Relaxed crystal structures

LiPdF3 (R3c), relaxed in r2SCAN:
{"group": "R3c", "cell": {"a": 5.296, "c": 14.592}, "sites": [["Li", "6a", 0, 0, 0.29], ["Pd", "6a", 0, 0, -0.003], ["F", "18b", 0.0073, 0.3606, 0.0702]]}

Li2AgF4 (I4/mmm), relaxed in r2SCAN:
{"group": "I4/mmm", "cell": {"a": 4.099, "c": 9.75}, "sites": [["Li", "4d", 0, 0.5, 0.25], ["Ag", "2a", 0, 0, 0], ["F", "4c", 0, 0.5, 0], ["F", "4e", 0, 0, 0.2473]]}

PdF2 (I41/amd), relaxed in r2SCAN:
{"group": "I4_1/amd", "origin": 1, "cell": {"a": 4.311, "c": 9.658}, "sites": [["Pd", "4a", 0, 0, 0], ["F", "8e", 0, 0, 0.2267]]}

Li2PdF4 (I4/mmm), relaxed in r2SCAN:
{"group": "I4/mmm", "cell": {"a": 4.221, "c": 8.685}, "sites": [["Li", "4d", 0, 0.5, 0.25], ["Pd", "2a", 0, 0, 0], ["F", "4c", 0, 0.5, 0], ["F", "4e", 0, 0, 0.2478]]}

Li3PdF5 (Cmcm), relaxed in r2SCAN:
{"group": "Cmcm", "cell": {"a": 4.113, "b": 21.379, "c": 4.243}, "sites": [["Pd", "4c", 0, 0.0534, 0.25], ["Li", "4c", 0, 0.2518, 0.25], ["Li", "4c", 0, 0.657, 0.25], ["Li", "4c", 0, 0.841, 0.25], ["F", "4c", 0, 0.1568, 0.25], ["F", "4c", 0, 0.3386, 0.25], ["F", "4c", 0, 0.5639, 0.25], ["F", "4c", 0, 0.7497, 0.25], ["F", "4c", 0, 0.9469, 0.25]]}

LiMoF4 (Cmmm), relaxed in r2SCAN:
{"group": "Cmmm", "cell": {"a": 6.657, "b": 7.35, "c": 5.689}, "sites": [["Li", "2b", 0.5, 0, 0], ["Li", "2c", 0.5, 0, 0.5], ["Mo", "4k", 0, 0, 0.2191], ["F", "4i", 0, 0.2214, 0], ["F", "4j", 0, 0.1839, 0.5], ["F", "8o", 0.3017, 0, 0.248]]}

LiMoF4 (Cmmm), relaxed in r2SCAN:
{"group": "Cmmm", "cell": {"a": 6.615, "b": 6.625, "c": 3.254}, "sites": [["Li", "2c", 0.5, 0, 0.5], ["Mo", "2a", 0, 0, 0], ["F", "4g", 0.3056, 0, 0], ["F", "4j", 0, 0.196, 0.5]]}

Li2Pd5F12 (Immm), relaxed in r2SCAN:
{"group": "Immm", "cell": {"a": 8.231, "b": 7.882, "c": 7.839}, "sites": [["Pd", "8k", 0.25, 0.25, 0.25], ["Pd", "2c", 0.5, 0.5, 0], ["Li", "2b", 0, 0.5, 0.5], ["Li", "2d", 0.5, 0, 0.5], ["F", "8l", 0, 0.178, 0.3215], ["F", "8m", 0.3299, 0, 0.1763], ["F", "8n", 0.1698, 0.321, 0]]}

LiPdF3 (R3c), relaxed in HSE06:
{"group": "R3c", "cell": {"a": 5.343, "c": 14.814}, "sites": [["Li", "6a", 0, 0, 0.29], ["Pd", "6a", 0, 0, 0.0085], ["F", "18b", 0.0078, 0.3514, 0.0854]]}

Li2PdF4 (P21/c), relaxed in r2SCAN:
{"group": "P2_1/c", "cell": {"a": 6.151, "b": 5.471, "c": 5.861, "beta": 119.24}, "sites": [["Pd", "2a", 0, 0, 0], ["Li", "4e", 0.4629, 0.2154, 0.399], ["F", "4e", 0.1336, 0.3027, 0.2748], ["F", "4e", 0.3922, 0.8921, 0.2549]]}

LiPd2F5 (P21/m), relaxed in r2SCAN:
{"group": "P2_1/m", "cell": {"a": 4.317, "b": 10.522, "c": 5.502, "beta": 112.5}, "sites": [["Li", "2e", 0.0961, 0.25, 0.3389], ["Pd", "4f", 0.1456, 0.5639, 0.2965], ["F", "2e", 0.7925, 0.25, 0.5196], ["F", "4f", 0.0572, 0.1193, 0.1122], ["F", "4f", 0.3333, 0.0572, 0.6601]]}

Li2Pd5F12 (R-3), relaxed in r2SCAN:
{"group": "R-3", "cell": {"a": 5.414, "c": 28.638}, "sites": [["Pd", "3a", 0, 0, 0], ["Pd", "6c", 0, 0, 0.2526], ["Pd", "6c", 0, 0, 0.4212], ["Li", "6c", 0, 0, 0.151], ["F", "18f", 0.3198, -0.0148, 0.043], ["F", "18f", 0.6739, 0.0199, 0.1272]]}

Li2Pd5F12 (C2/m), relaxed in r2SCAN:
{"group": "C2/m", "cell": {"a": 10.837, "b": 7.983, "c": 7.794, "beta": 133.23}, "sites": [["Pd", "4e", 0.25, 0.25, 0], ["Li", "4f", 0.25, 0.25, 0.5], ["Pd", "2b", 0, 0.5, 0], ["Pd", "2c", 0, 0, 0.5], ["Pd", "2d", 0, 0.5, 0.5], ["F", "8j", 0.3192, 0.1737, 0.3253], ["F", "8j", 0.9909, 0.3191, 0.8166], ["F", "4i", 0.1639, 0, 0.8537], ["F", "4i", 0.1834, 0, 0.5044]]}
